Relaxed structures: amorphous SiO2/HfO2 with an oxide layer of 75% Lu and 25% Nd

Each slab has the added oxide between SiO2 below and HfO2 above. Learned potentials melted, quenched and relaxed it. DFT then relaxed only its middle, for up to 12 steps.

A slab (Hf24Lu6Nd2O108Si24), relaxed in r2SCAN:
164
Lattice="10.5 0 0 0 10.5 0 0 0 29" pbc="T T F"
O 10.209 9.089 5.245
O 7.659 10.104 5.235
O 9.969 1.146 5.332
O 5.818 1.536 5.349
O 5.078 9.391 5.309
O 4.571 6.675 5.426
O 2.568 8.235 5.445
O 1.618 2.688 5.595
Si 6.171 0 5.811
O 4.926 4.071 5.796
O 2.42 5.132 5.836
Si 9.177 10.267 5.765
Si 4.148 8.184 5.899
O 7.561 3.459 5.984
Si 1.2 8.951 5.959
O 1.77 10.483 5.971
Si 0.911 1.338 6.101
Si 6.017 2.934 6.189
Si 4.015 5.354 6.214
Si 1.333 4.062 6.43
O 10.188 4.301 6.436
Si 8.727 3.839 7.074
O 0.701 8.116 7.263
O 6.209 0.022 7.441
O 9.097 10.41 7.405
O 4.386 8.223 7.522
O 0.667 1.459 7.701
O 5.759 2.565 7.759
O 4.184 5.686 7.823
O 8.077 5.046 7.935
O 8.884 2.545 8.047
O 1.819 3.884 7.951
Si 9.695 1.157 8.291
Si 5.887 1.155 8.55
Si 4.749 7.035 8.582
O 6.361 6.863 8.792
Si 0.97 7.788 8.798
O 4.276 1.061 8.973
O 1.197 6.16 9.148
Si 7.52 5.82 9.207
O 2.308 8.628 9.195
Si 1.712 4.602 9.386
O 8.725 6.776 9.565
O 6.714 0.711 9.839
O 10.44 8.487 9.8
O 9.911 1.123 9.886
O 3.151 4.557 10.141
O 4.38 7.609 10.11
O 1.958 1.279 10.338
O 0.677 3.649 10.323
Si 3.555 1.103 10.401
O 7.017 4.902 10.423
Si 3.116 8.602 10.587
Si 0.539 1.956 10.731
Si 9.362 7.701 10.7
Lu 6.397 9.43 10.938
O 3.854 10.037 10.948
O 4.106 2.347 11.307
O 8.368 8.787 11.367
Si 3.748 3.93 11.55
O 2.233 8.07 11.804
O 9.876 6.734 11.875
Si 6.687 5.227 12.011
O 5.066 4.74 12.143
O 0.154 1.932 12.268
O 6.857 6.768 12.423
O 2.613 4.266 12.635
Nd 0.301 4.709 12.734
O 6.173 10.127 12.78
O 7.659 4.289 12.899
Si 1.605 8.202 13.37
Lu 8.668 7.831 13.463
O 0.139 8.883 13.508
O 1.549 6.642 13.915
Lu 9.54 1.186 14.101
O 2.762 9.062 14.125
O 9.91 3.31 14.284
Si 6.39 9.866 14.351
Nd 3.84 5.192 14.522
O 9.243 6.038 14.496
O 3.969 2.844 14.608
O 8.024 9.878 14.58
Hf 8.177 4.232 14.871
O 5.689 8.481 14.862
O 5.454 0.393 15.247
O 7.783 2.131 15.235
O 6.16 4.306 15.39
O 1.906 4.439 15.454
Hf 3.935 9.149 15.708
Lu 2.254 2.397 15.789
Hf 5.534 2.417 15.801
Lu 0.54 5.913 15.85
O 10.386 0.835 16.073
O 3.278 7.284 16.117
O 2.638 0.079 16.515
O 9.418 4.589 16.64
Lu 8.346 0.96 17.057
O 3.902 2.579 17.139
O 6.427 1.774 17.535
Hf 1.071 0.185 17.735
O 1.328 2.366 17.816
O 1.255 6.365 17.775
O 7.496 5.388 18.047
O 4.411 8.881 17.996
Si 8.753 4.375 18.107
Hf 3.148 7.239 18.14
O 0.155 8.982 18.118
O 7.637 9.519 18.054
O 8.652 2.746 18.351
O 4.447 5.923 18.413
O 9.908 0.742 19.002
Hf 3.39 2.361 19.074
O 9.977 4.584 19.227
Hf 5.888 9.505 19.281
Hf 6.077 5.613 19.444
Hf 9.133 9.369 19.401
O 4.83 0.874 19.48
Hf 6.479 2.283 19.468
Hf 0.29 2.597 19.504
O 4.943 3.613 19.451
Hf 0.418 6.389 19.594
O 1.956 0.887 19.698
O 6.538 7.619 19.837
O 2.004 3.75 19.945
O 9.384 7.484 19.933
O 7.39 0.43 20.017
O 2.142 7.425 19.952
O 7.333 4.047 20.077
O 0.731 2.294 21.585
O 5.981 2.296 21.589
O 0.736 5.797 21.588
O 5.984 5.795 21.588
O 0.734 9.299 21.588
O 5.984 9.298 21.59
O 3.259 2.296 21.787
O 8.51 2.295 21.785
O 3.263 5.794 21.786
O 8.512 5.795 21.783
O 3.262 9.296 21.786
O 8.511 9.296 21.792
Hf 2.149 0.545 22.071
Hf 7.399 0.545 22.074
Hf 2.149 4.045 22.072
Hf 7.398 4.045 22.072
Hf 2.151 7.545 22.072
Hf 7.4 7.545 22.073
Hf 4.734 2.295 23.176
Hf 9.986 2.294 23.172
Hf 4.737 5.794 23.175
Hf 9.985 5.794 23.173
Hf 4.736 9.296 23.174
Hf 9.989 9.294 23.176
O 0.784 0.546 23.545
O 6.032 0.547 23.547
O 0.781 4.045 23.543
O 6.032 4.044 23.545
O 0.783 7.547 23.544
O 6.033 7.543 23.546
O 3.591 0.546 23.598
O 8.842 0.547 23.6
O 3.59 4.046 23.601
O 8.84 4.045 23.596
O 3.592 7.546 23.597
O 8.842 7.543 23.599

A slab (Hf24Lu6Nd2O108Si24), relaxed in r2SCAN:
164
Lattice="10.5 0 0 0 10.5 0 0 0 29" pbc="T T F"
O 7.376 3.233 5.022
O 6.539 0.26 5.43
Si 7.037 1.801 5.807
O 9.09 5.178 5.922
O 6.461 5.6 5.976
Si 7.638 4.477 6.063
O 8.537 1.467 6.335
O 4.227 7.091 6.436
O 10.352 9.984 6.391
O 5.668 2.308 6.547
O 6.605 8.215 6.494
O 0.634 2.072 6.615
Si 6.073 9.755 6.646
O 10.481 7.232 6.65
Si 5.798 6.813 6.805
O 4.453 9.65 6.783
Si 9.944 0.983 6.921
O 2.06 8.692 6.917
O 3.15 3.108 7.012
O 0.946 4.693 7.024
Si 10.15 5.696 7.047
Si 0.469 8.68 7.167
Si 3.575 8.362 7.253
Si 1.544 3.213 7.353
O 7.687 3.846 7.561
Si 4.573 2.698 7.673
O 6.627 10.364 8.062
O 5.784 6.479 8.412
O 9.738 0.863 8.522
O 9.519 5.755 8.541
O 4.537 1.378 8.629
O 5.279 3.87 8.587
O 0.088 8.867 8.749
O 3.736 7.984 8.842
O 1.504 2.949 8.941
Si 6.876 3.673 8.945
Si 5.978 0.838 9.194
O 6.99 2.113 9.301
Si 4.783 6.989 9.616
Si 10.244 10.276 9.63
Si 8.834 5.67 9.996
O 7.528 4.604 10.064
Si 0.687 2.415 10.212
O 9.626 2.629 10.332
O 0.967 0.714 10.357
O 4.154 5.75 10.409
O 8.142 7.072 10.351
O 5.678 7.889 10.645
O 5.867 0.382 10.738
O 9.164 9.982 10.824
O 9.846 5.198 11.13
O 1.447 3.135 11.456
Si 6.946 7.277 11.461
Lu 5.175 4.428 11.714
O 4.257 2.073 12.02
Si 5.73 1.345 12.096
O 6.767 2.643 12.093
Lu 8.947 3.094 12.184
O 6.524 5.944 12.245
Si 8.991 9.307 12.319
Nd 1.198 5.46 12.449
O 7.64 8.395 12.436
Lu 2.212 1.414 12.489
O 10.434 8.54 12.488
O 3.492 4.78 12.993
O 10.419 1.582 13.186
O 2.326 9.882 13.235
O 5.937 0.399 13.38
Si 1.184 8.731 13.547
O 9.935 4.47 13.617
O 1.865 7.296 13.684
O 8.748 10.174 13.683
O 2.29 2.685 14.268
Si 3.348 3.951 14.335
O 4.731 3.165 14.702
Hf 10.217 0.693 14.923
O 0.633 9.352 14.962
Lu 6.876 9.976 14.95
O 7.834 3.764 15.097
Si 9.404 4.265 15.126
O 2.594 4.753 15.529
O 10.201 2.901 15.661
Nd 3.312 9.35 15.685
O 5.468 8.409 15.782
O 5.027 0.616 15.938
Si 4.737 2.212 16.009
O 8.613 0.519 16.145
O 5.887 5.32 16.05
O 9.565 5.524 16.054
O 1.434 1.035 16.333
Hf 1.597 3.144 16.283
Si 6.854 4.09 16.352
O 6.104 2.678 16.756
O 3.498 2.484 17.034
Hf 5.348 6.883 17.152
O 3.286 7.592 17.183
O 7.608 4.333 17.778
O 1.017 4.405 17.812
O 7.259 7.128 17.843
O 7.284 9.771 18.001
O 3.61 10.214 18.047
O 3.984 5.232 18.124
Lu 9.047 6.001 18.052
O 0.381 7.11 18.075
O 0.31 9.837 18.098
Hf 9.009 0.452 18.19
Hf 2.165 6.215 18.202
Lu 5.729 0.737 18.307
Hf 1.825 0.736 18.399
O 10.482 1.892 18.596
O 7.709 1.738 18.949
O 5.268 7.64 19.155
O 5.343 2.452 19.441
O 2.319 2.389 19.479
Hf 3.924 3.825 19.543
Hf 7.223 8.445 19.497
Hf 0.535 3.526 19.6
Hf 7.176 3.522 19.613
Hf 0.235 8.482 19.605
Hf 3.762 8.852 19.611
O 2.213 7.546 19.742
O 8.981 7.437 19.788
O 9.157 4.475 19.902
O 9.066 9.96 20.021
O 5.667 4.831 20.13
O 2.076 4.904 20.06
O 5.548 10.004 20.073
O 1.989 10.084 20.092
O 0.339 3.608 21.714
O 3.833 3.609 21.713
O 7.336 3.613 21.708
O 0.334 8.859 21.711
O 3.842 8.86 21.709
O 7.332 8.861 21.711
O 0.335 0.884 21.911
O 3.838 0.884 21.904
O 7.336 0.889 21.895
O 0.338 6.134 21.906
O 3.836 6.136 21.902
O 7.335 6.136 21.904
Hf 2.087 5.019 22.198
Hf 5.585 5.021 22.194
Hf 9.086 5.022 22.194
Hf 2.085 10.271 22.194
Hf 5.588 10.269 22.193
Hf 9.083 10.271 22.195
Hf 0.336 2.357 23.298
Hf 3.838 2.353 23.296
Hf 7.336 2.355 23.29
Hf 0.336 7.605 23.294
Hf 3.837 7.605 23.294
Hf 7.335 7.606 23.295
O 2.088 1.206 23.721
O 5.59 1.204 23.718
O 9.081 1.207 23.721
O 2.085 3.647 23.672
O 5.584 3.646 23.664
O 9.084 3.649 23.665
O 2.088 6.457 23.722
O 5.584 6.455 23.721
O 9.086 6.457 23.72
O 2.086 8.898 23.663
O 5.585 8.897 23.669
O 9.081 8.898 23.666

A slab (Hf24Lu6Nd2O108Si24), relaxed in r2SCAN:
164
Lattice="10.5 0 0 0 10.5 0 0 0 29" pbc="T T F"
O 6.931 1.698 5.095
O 6.355 4.455 5.325
O 7.755 9.486 5.319
O 8.863 3.273 5.444
O 6.727 7.056 5.594
Si 7.271 3.165 5.739
O 9.401 7.14 5.682
Si 6.895 0.259 5.897
O 0.881 2.665 5.932
O 5.298 10.439 5.899
O 4.234 6.1 6.009
Si 8.002 7.991 5.981
Si 5.842 5.8 6.14
O 1.516 6.285 6.148
O 3.029 1.208 6.517
O 3.01 3.944 6.539
Si 10.006 3.238 6.581
Si 2.876 5.554 6.733
Si 10.464 6.344 6.688
Si 2.219 2.569 6.851
O 10.113 4.796 7.027
Si 4.367 0.51 7.102
O 7.133 3.147 7.352
O 7.339 0.576 7.455
O 8.03 8.326 7.565
O 6.109 5.636 7.727
O 9.803 2.257 7.9
O 5.075 1.674 8.005
O 10.271 7.116 8.112
O 4.183 9.731 8.064
Si 6.678 1.872 8.222
O 2.779 5.827 8.332
O 1.797 2.549 8.431
Si 8.895 7.682 8.77
Si 0.37 2.077 9.122
Si 6.314 6.386 9.155
O 5.457 7.762 9.213
O 7.924 6.59 9.469
Si 4.979 9.302 9.46
O 0.349 0.474 9.681
Si 2.249 6.421 9.748
O 2.043 8.001 9.67
O 9.184 8.9 9.733
O 7.031 2.043 9.79
O 6.402 10.071 9.844
O 0.908 5.677 10.186
O 10.463 2.881 10.41
O 5.837 5.475 10.399
Si 9.758 10.109 10.568
O 4.113 9.697 10.727
Si 6.962 0.753 10.773
O 3.347 6.075 10.947
Lu 2.117 9.401 11.087
O 8.511 0.445 11.245
Lu 0.014 4.554 11.546
Si 4.796 5.82 11.595
O 10.475 9.455 11.845
O 6.198 1.055 12.18
O 5.328 7.178 12.4
O 4.75 4.596 12.631
O 7.651 8.489 12.703
O 8.606 4.61 12.788
O 2.418 8.285 12.779
O 1.291 3.646 13.038
O 0.363 6.459 13.034
O 0.252 1.131 13.273
Si 6.187 8.169 13.312
Lu 8.835 6.847 13.525
Si 1.708 7.167 13.612
Lu 9.267 10.139 13.552
Si 6.026 0.648 13.737
Lu 3.319 4.027 13.931
O 5.498 9.556 13.857
Si 0.699 2.447 13.976
Si 8.478 4.033 14.27
O 2.784 6.075 14.267
O 7.512 0.651 14.482
O 4.916 1.39 14.63
O 6.604 7.332 14.717
O 9.743 3.011 14.768
O 9.363 8.36 14.824
O 7.196 3.287 14.897
O 1.915 2.364 15.047
O 1.348 7.864 15.105
O 8.805 5.375 15.171
O 9.834 0.171 15.808
O 4.105 3.916 16.043
O 4.401 7.763 16.057
Hf 8.438 1.599 16.238
Si 5.952 7.269 16.224
O 1.491 5.041 16.296
Hf 2.623 6.799 16.322
Hf 10.455 8.806 16.406
Nd 4.518 10.416 16.392
Hf 6.075 3.778 16.645
Hf 9.997 4.88 16.747
O 6.138 5.77 16.78
Hf 2.296 3.177 16.886
O 6.47 1.492 17.108
O 8.323 3.524 17.193
O 10.095 6.835 17.178
O 6.489 8.359 17.327
O 2.013 8.588 17.307
O 0.325 3.088 17.4
O 2.942 1.269 17.455
O 9.145 1.238 18.111
O 2.992 6.405 18.296
O 9.653 8.888 18.316
O 5.72 3.58 18.56
O 2.61 3.488 18.842
O 4.921 10.299 18.752
O 9.637 5.031 18.851
Hf 9.516 3.024 19.051
Hf 6.174 1.513 19.237
Hf 9.59 7.02 19.195
Hf 2.511 8.286 19.237
Hf 6.235 8.771 19.303
Hf 2.556 1.42 19.45
O 1.619 10.112 19.47
Nd 4.119 4.92 19.634
O 7.416 10.31 19.608
Lu 9.722 10.471 19.66
O 0.628 2.093 19.992
O 7.835 2.464 20.042
O 0.86 7.479 20.021
O 7.795 7.535 19.959
O 4.428 7.83 19.978
O 4.374 2.097 20.099
O 2.589 0.934 21.663
O 6.092 0.934 21.662
O 9.587 0.928 21.66
O 2.584 6.183 21.66
O 6.09 6.185 21.658
O 9.593 6.178 21.658
O 6.089 3.46 21.849
O 6.089 8.711 21.849
O 2.59 3.459 21.851
O 9.589 3.454 21.855
O 2.59 8.709 21.852
O 9.591 8.705 21.851
Hf 0.84 2.34 22.143
Hf 4.339 2.343 22.144
Hf 7.838 2.341 22.145
Hf 0.839 7.589 22.145
Hf 4.338 7.594 22.141
Hf 7.838 7.592 22.139
Hf 2.589 4.926 23.242
Hf 6.089 4.928 23.24
Hf 9.589 4.926 23.243
Hf 2.59 10.176 23.244
Hf 6.09 10.177 23.243
Hf 9.589 10.174 23.243
O 0.837 0.966 23.615
O 4.34 0.968 23.614
O 7.84 0.968 23.619
O 0.837 6.216 23.619
O 4.338 6.218 23.61
O 7.839 6.219 23.611
O 0.841 3.775 23.669
O 4.34 3.777 23.669
O 7.836 3.778 23.669
O 0.84 9.025 23.671
O 4.34 9.026 23.671
O 7.838 9.026 23.666

A slab (Hf24Lu6Nd2O108Si24), relaxed in r2SCAN:
164
Lattice="10.5 0 0 0 10.5 0 0 0 29" pbc="T T F"
O 0.493 5.216 5.041
O 2.573 7.153 5.229
O 10.473 7.84 5.484
O 10.097 2.412 5.644
Si 1.056 6.641 5.666
O 5.292 7.533 5.748
O 3.752 9.564 5.781
O 7.954 8.522 5.894
Si 0.107 3.94 6.033
O 7.368 5.939 6.108
Si 3.743 7.962 6.081
O 5.491 1.182 6.247
Si 6.806 7.455 6.364
Si 9.496 8.738 6.436
O 10.063 10.273 6.371
O 2.925 1.389 6.52
Si 4.159 0.345 6.673
O 1.523 3.655 6.737
O 8.011 1.134 6.781
Si 9.605 1.288 6.753
O 6.892 3.44 6.901
O 9.396 4.462 6.97
Si 7.82 4.749 7.134
Si 6.64 1.864 7.178
O 1.114 6.364 7.258
Si 2.595 2.684 7.41
O 3.295 7.754 7.645
O 3.906 3.559 7.729
O 6.683 7.696 7.976
O 9.544 8.254 7.997
O 10.08 1.79 8.246
O 5.128 5.672 8.197
O 4.412 10.347 8.209
Si 2.109 6.927 8.39
O 6.284 1.548 8.744
O 7.615 5.301 8.652
O 2.072 2.208 8.846
Si 4.027 4.717 8.85
Si 6.416 6.373 8.86
O 2.659 5.568 9.049
Si 5.137 0.673 9.44
Si 10.12 7.613 9.397
O 1.246 7.835 9.399
Si 0.58 2.046 9.461
O 9.925 6.065 9.93
O 0.145 3.518 9.964
O 4.175 1.697 10.25
O 6.188 6.628 10.438
O 0.527 0.834 10.465
O 4.459 4.657 10.45
O 9.388 8.504 10.49
O 5.819 10.28 10.643
Si 10.128 4.736 10.849
Si 5.063 5.912 11.386
O 7.23 1.913 11.587
O 8.768 4.19 11.598
Si 3.542 1.832 11.724
Si 6.78 0.377 11.879
O 2.164 2.717 11.863
O 0.812 4.993 11.983
Si 9.02 8.665 12.034
O 4.216 7.119 12.062
O 8.097 9.991 12.056
O 3.028 0.376 12.189
Si 8.326 2.834 12.393
Lu 0.803 0.541 12.45
O 9.606 1.879 12.743
O 4.596 2.542 12.722
O 5.626 5.061 12.675
Si 1.71 3.954 12.846
O 8.309 7.442 12.761
O 10.379 9.09 12.849
Lu 4.193 9.181 12.831
O 5.894 0.111 13.201
O 3.156 4.621 13.407
Si 4.737 3.95 13.486
O 2.418 8.605 13.841
O 7.752 3.124 13.892
O 0.967 3.379 14.134
Lu 7.404 7.695 14.586
O 0.605 0.474 14.738
Nd 3.383 6.74 14.684
O 5.339 8.443 14.668
Hf 0.541 8.489 14.765
Lu 9.421 1.903 14.919
O 0.875 6.574 14.85
O 5.278 3.9 14.974
O 3.769 0.536 15.181
Lu 5.737 0.044 15.444
O 9.067 8.631 15.624
Hf 7.24 4.149 15.738
O 7.204 6.033 15.672
O 7.864 0.698 15.815
Lu 0.787 4.622 15.881
O 9.271 3.738 15.973
Hf 2.105 0.663 16.076
O 1.689 9.097 16.361
O 2.739 5.715 16.548
O 2.032 2.597 16.719
Hf 8.411 9.775 17.272
O 6.265 9.752 17.446
O 6.827 3.889 17.64
O 10.251 0.064 17.779
O 0.761 4.603 17.98
O 2.391 0.407 18.155
O 4.624 1.659 18.236
O 0.558 7.388 18.163
Hf 1.718 9.055 18.388
Hf 2.865 2.472 18.522
Hf 2.32 5.913 18.463
O 8.283 8.18 18.633
O 3.279 7.774 18.698
O 8.068 0.465 18.992
O 3.285 4.331 19.062
Nd 5.701 7.682 19.078
Hf 6.06 0.702 19.215
O 9.015 2.785 19.508
Hf 7.263 4.121 19.501
O 8.924 5.484 19.528
Hf 9.922 0.876 19.613
Hf 10.462 4.135 19.688
Hf 9.759 7.343 19.656
O 1.07 2.301 19.913
O 0.492 9.4 20.038
O 6.293 5.775 20.079
O 6.391 2.434 20.166
O 0.956 5.928 20.192
O 5.967 9.502 20.188
O 4.864 0.645 21.786
O 10.114 0.642 21.782
O 4.864 4.149 21.789
O 10.115 4.143 21.778
O 4.863 7.645 21.789
O 10.113 7.642 21.779
O 2.144 0.641 21.986
O 7.393 0.641 21.973
O 2.145 4.14 21.983
O 7.394 4.141 21.974
O 2.144 7.643 21.984
O 7.39 7.639 21.98
Hf 1.031 2.391 22.268
Hf 6.279 2.391 22.264
Hf 1.031 5.891 22.264
Hf 6.276 5.889 22.272
Hf 1.03 9.39 22.267
Hf 6.279 9.391 22.266
Hf 3.618 0.641 23.374
Hf 8.864 0.639 23.364
Hf 3.616 4.141 23.375
Hf 8.867 4.139 23.363
Hf 3.616 7.641 23.376
Hf 8.867 7.638 23.365
O 4.914 2.394 23.741
O 10.162 2.394 23.738
O 10.162 5.889 23.735
O 4.915 9.394 23.745
O 10.163 9.387 23.739
O 2.471 2.392 23.8
O 7.72 2.389 23.787
O 2.47 5.892 23.795
O 4.913 5.892 23.75
O 7.721 5.887 23.793
O 2.472 9.392 23.799
O 7.722 9.392 23.788

A slab (Hf24Lu6Nd2O108Si24), relaxed in r2SCAN:
164
Lattice="10.5 0 0 0 10.5 0 0 0 29" pbc="T T F"
O 1.396 0.926 5.174
O 4.021 1.155 5.216
O 2.792 8.955 5.221
O 6.609 2.054 5.37
O 0.823 3.657 5.48
Si 2.76 0.124 5.634
O 9.337 1.757 5.621
O 4.731 3.863 5.744
O 4.261 6.503 5.671
Si 0.438 2.083 5.864
Si 5.057 2.26 5.902
O 1.676 6.366 6.069
Si 2.963 7.455 6.052
O 9.622 5.495 6.281
Si 7.914 2.068 6.375
Si 0.707 5.04 6.418
Si 5.08 5.308 6.469
O 6.716 5.609 6.482
O 8.079 3.522 7.079
Si 8.201 5.135 7.051
O 2.84 0.066 7.254
O 0.707 1.94 7.446
O 5.08 1.998 7.515
O 3.342 8.028 7.529
O 7.493 1.018 7.565
O 5.368 9.921 7.828
O 1.086 4.467 7.93
O 4.499 5.243 7.999
Si 3.788 9.513 8.022
Si 6.01 0.874 8.244
O 8.447 5.785 8.508
Si 0.792 3.009 8.649
Si 4.599 5.671 9.547
O 2.132 2.856 9.568
O 3.612 9.854 9.617
O 10.019 2.743 9.658
O 5.934 1.151 9.789
O 1.089 9.707 9.877
O 4.833 7.245 9.995
O 9.396 8.179 9.995
O 3.153 5.274 10.133
O 5.725 4.816 10.399
Lu 9.065 6.235 10.375
O 9.185 0.296 10.512
Si 10.128 9.459 10.559
Si 2.334 4.03 10.697
Si 2.454 9.68 10.751
Si 9.463 1.866 10.947
Lu 4.363 1.517 11.059
O 0.851 4.645 11.084
O 2.828 8.186 11.413
O 8.1 2.576 11.521
Si 4.427 7.683 11.545
O 2.686 0.378 11.792
O 7.478 6.28 11.841
O 3.036 3.219 11.896
Si 6.132 5.379 11.896
O 0.111 9.157 12.109
O 10.449 1.68 12.201
O 5.202 8.891 12.322
O 4.845 6.304 12.361
O 5.7 1.766 12.541
O 10.049 6.311 12.553
Si 0.731 5.152 12.666
Si 7.018 2.616 12.771
O 6.529 4.195 12.937
O 2.016 6.095 12.909
Hf 1.105 7.836 13.316
Lu 1.659 2.283 13.388
O 7.562 8.762 13.496
O 0.409 3.967 13.634
Si 5.97 8.941 13.819
Nd 9.321 10.47 13.752
Lu 8.456 6.894 13.938
O 2.753 8.878 13.938
O 7.752 2.048 14.128
O 1.034 0.41 14.437
O 10.024 8.243 14.472
O 5.41 7.726 14.74
O 5.876 10.306 14.692
Si 2.349 10.136 14.928
O 3.458 0.798 15.157
O 2.559 3.227 15.195
O 1.444 6.667 15.318
Lu 3.499 7.338 15.553
Hf 6.859 1.135 15.799
Si 3.64 2.275 15.846
O 9.265 5.965 15.77
O 8.578 0.136 15.901
O 5.21 2.687 15.882
O 2.237 9.159 16.192
Si 0.182 6.553 16.307
O 7.176 2.556 17.397
O 0.07 7.811 17.375
O 3.361 2.332 17.488
Nd 8.958 4.004 17.512
O 0.559 5.416 17.516
O 6.704 0.078 17.65
O 0.352 2.697 17.632
O 3.709 4.979 17.63
O 3.888 7.682 17.6
O 6.919 5.218 17.695
O 7.042 7.983 17.728
Lu 8.824 9.313 17.722
Hf 5.486 3.852 17.863
O 0.267 10.398 17.901
O 3.683 10.238 17.983
Hf 1.948 3.806 18.055
Hf 1.867 9.213 18.154
Hf 5.388 9.048 18.259
Hf 3.71 6.379 19.245
Hf 7.199 6.577 19.223
Hf 3.652 1.222 19.328
Hf 7.202 1.326 19.263
Hf 0.122 1.379 19.254
O 5.37 2.426 19.284
Hf 0.085 6.586 19.321
O 8.886 2.448 19.355
O 1.903 7.619 19.382
O 8.96 7.709 19.409
O 1.969 2.455 19.57
O 8.992 5.202 19.574
O 8.764 10.447 19.625
O 1.948 5.098 19.689
O 5.346 5.076 19.681
O 5.387 7.62 19.668
O 1.938 10.438 19.799
O 5.438 10.399 19.815
O 0.154 1.047 21.385
O 3.664 1.047 21.387
O 7.154 1.048 21.388
O 0.159 6.298 21.385
O 3.662 6.296 21.386
O 7.156 6.298 21.386
O 0.159 3.767 21.574
O 3.661 3.766 21.576
O 7.163 3.768 21.578
O 0.155 9.018 21.588
O 3.658 9.018 21.585
O 7.153 9.017 21.587
Hf 1.91 4.881 21.863
Hf 5.411 4.884 21.863
Hf 8.91 4.882 21.864
Hf 1.906 10.129 21.869
Hf 5.406 10.134 21.875
Hf 8.903 10.13 21.872
Hf 0.157 2.295 22.968
Hf 3.659 2.295 22.97
Hf 7.159 2.296 22.972
Hf 0.155 7.541 22.975
Hf 3.657 7.542 22.974
Hf 7.153 7.542 22.976
O 1.907 0.995 23.341
O 8.904 0.996 23.344
O 1.906 6.242 23.341
O 5.408 6.244 23.345
O 8.907 6.244 23.343
O 5.407 0.999 23.351
O 1.907 3.437 23.388
O 5.409 3.442 23.389
O 8.911 3.44 23.394
O 1.906 8.685 23.397
O 5.404 8.689 23.404
O 8.902 8.686 23.399

A slab (Hf24Lu6Nd2O108Si24), relaxed in r2SCAN:
164
Lattice="10.5 0 0 0 10.5 0 0 0 29" pbc="T T F"
O 1.267 0.123 5.168
O 2.345 2.781 5.34
O 0.49 7.967 5.273
O 6.557 0.323 5.363
O 9.202 10.196 5.409
O 3.813 0.568 5.481
O 9.549 5.747 5.661
Si 0.176 9.542 5.741
Si 2.338 1.19 5.798
O 1.743 5.409 5.826
O 5.148 8.707 5.769
O 7.135 4.186 5.987
Si 5.132 10.328 6.026
O 4.388 4.452 6.054
Si 0.481 6.482 6.059
O 7.004 6.656 6.082
Si 2.765 4.144 6.196
Si 7.849 10.387 6.294
Si 8.097 5.47 6.362
Si 6.256 7.944 6.701
Si 5.749 4.013 6.877
O 7.51 8.94 6.965
O 1.971 1.234 7.382
O 5.652 2.505 7.431
O 0.181 9.492 7.355
O 7.8 0.941 7.555
O 0.517 6.892 7.633
O 5.297 0.058 7.652
O 2.685 3.723 7.766
O 8.501 5.274 7.938
O 5.387 7.601 8.031
Si 6.307 1.23 8.203
O 5.978 4.854 8.268
Si 0.326 8.301 8.423
Si 2.272 2.344 8.511
Si 7.362 5.09 9.074
O 0.874 2.596 9.274
O 1.614 8.82 9.329
O 3.434 2.225 9.639
Si 5.781 7.501 9.577
O 9.685 7.952 9.551
O 6.133 1.06 9.804
O 7.028 6.494 9.822
O 7.756 3.891 10.079
O 6.199 8.963 10.128
O 3.759 10.2 10.064
Si 2.225 9.816 10.463
O 4.592 7.094 10.603
Si 5.314 10.335 10.562
O 3.747 4.62 10.745
O 1.171 0.546 10.787
Si 0.811 2.166 10.833
O 9.551 5.533 10.841
Si 9.502 7.178 11.011
Si 3.526 3.036 11.073
O 9.904 2.792 11.343
Si 8.887 4.102 11.288
Si 4.124 5.907 11.632
O 2.013 2.846 11.704
O 0.362 7.444 11.863
O 8.276 7.729 11.877
O 2.437 9.043 11.879
O 4.693 2.584 12.042
O 5.484 10.187 12.136
O 2.762 6.422 12.357
Si 1.782 7.715 12.503
Lu 6.437 8.364 12.567
O 8.121 4.167 12.671
O 5.308 5.701 12.715
Lu 6.154 3.637 13.118
O 1.694 7.944 14.092
O 7.45 9.697 14.068
O 7.097 1.943 14.272
Si 7.979 0.664 14.623
O 5.13 8.04 14.613
O 9.585 0.757 14.819
O 5.37 3.908 15.127
O 9.614 5.393 15.33
Lu 3.132 9.148 15.283
Lu 1.217 6.188 15.443
O 4.809 0.011 15.599
Hf 6.307 9.195 15.744
O 10.099 7.89 15.828
Nd 5.06 5.957 15.884
O 7.491 7.324 15.932
O 1.644 0.071 16.046
O 1.669 4.14 16.035
Lu 5.449 2.013 16.064
Si 8.999 6.689 16.079
O 7.462 0.373 16.195
Nd 10.16 3.113 16.23
O 2.892 7.236 16.215
Hf 10.292 9.94 16.387
O 9.612 1.136 17.505
O 3.788 2.275 17.545
O 9.028 6.238 17.654
O 3.484 9.248 17.749
O 3.739 5.538 17.812
O 6.373 9.155 17.836
O 6.502 2.062 17.911
O 1.148 5.842 17.88
O 6.249 6.015 17.875
O 8.875 9.173 17.934
O 1.263 2.253 17.955
O 0.965 9.178 17.998
Hf 2.453 3.964 18.11
Hf 2.464 0.524 18.154
Hf 7.709 0.441 18.337
Hf 2.482 7.455 18.273
Hf 7.567 7.473 18.419
O 9.543 3.77 18.554
Hf 10.271 5.643 19.358
Hf 10.355 2.12 19.463
Hf 5.16 2.29 19.476
Hf 5.082 5.583 19.494
Lu 4.922 9.247 19.51
O 3.857 0.651 19.567
O 3.838 3.856 19.636
O 3.859 7.328 19.648
Hf 10.21 9.124 19.597
O 9.094 0.49 19.85
O 9.09 7.382 19.823
O 1.194 0.445 19.857
O 6.433 0.465 19.944
O 1.153 4.025 19.904
O 1.125 7.457 19.918
O 6.352 3.973 19.989
O 6.398 7.43 20.01
O 0.011 2.204 21.614
O 5.257 2.21 21.619
O 0.003 5.708 21.618
O 5.255 5.704 21.604
O 0.004 9.199 21.62
O 5.257 9.2 21.613
O 2.535 2.202 21.813
O 7.784 2.206 21.808
O 2.529 5.704 21.806
O 7.782 5.707 21.817
O 2.532 9.202 21.807
O 7.783 9.207 21.82
Hf 1.42 0.453 22.099
Hf 6.671 0.456 22.103
Hf 1.419 3.953 22.097
Hf 6.668 3.957 22.098
Hf 1.414 7.454 22.101
Hf 6.67 7.455 22.098
Hf 4.003 2.204 23.202
Hf 9.255 2.206 23.197
Hf 4.005 5.703 23.189
Hf 9.253 5.705 23.205
Hf 4.003 9.201 23.195
Hf 9.255 9.205 23.207
O 0.048 0.455 23.57
O 2.857 0.451 23.626
O 5.297 0.453 23.571
O 8.108 0.462 23.631
O 0.048 3.957 23.57
O 2.857 3.955 23.623
O 5.297 3.96 23.57
O 8.106 3.954 23.627
O 5.296 7.45 23.566
O 0.047 7.456 23.579
O 2.856 7.453 23.622
O 8.105 7.456 23.632
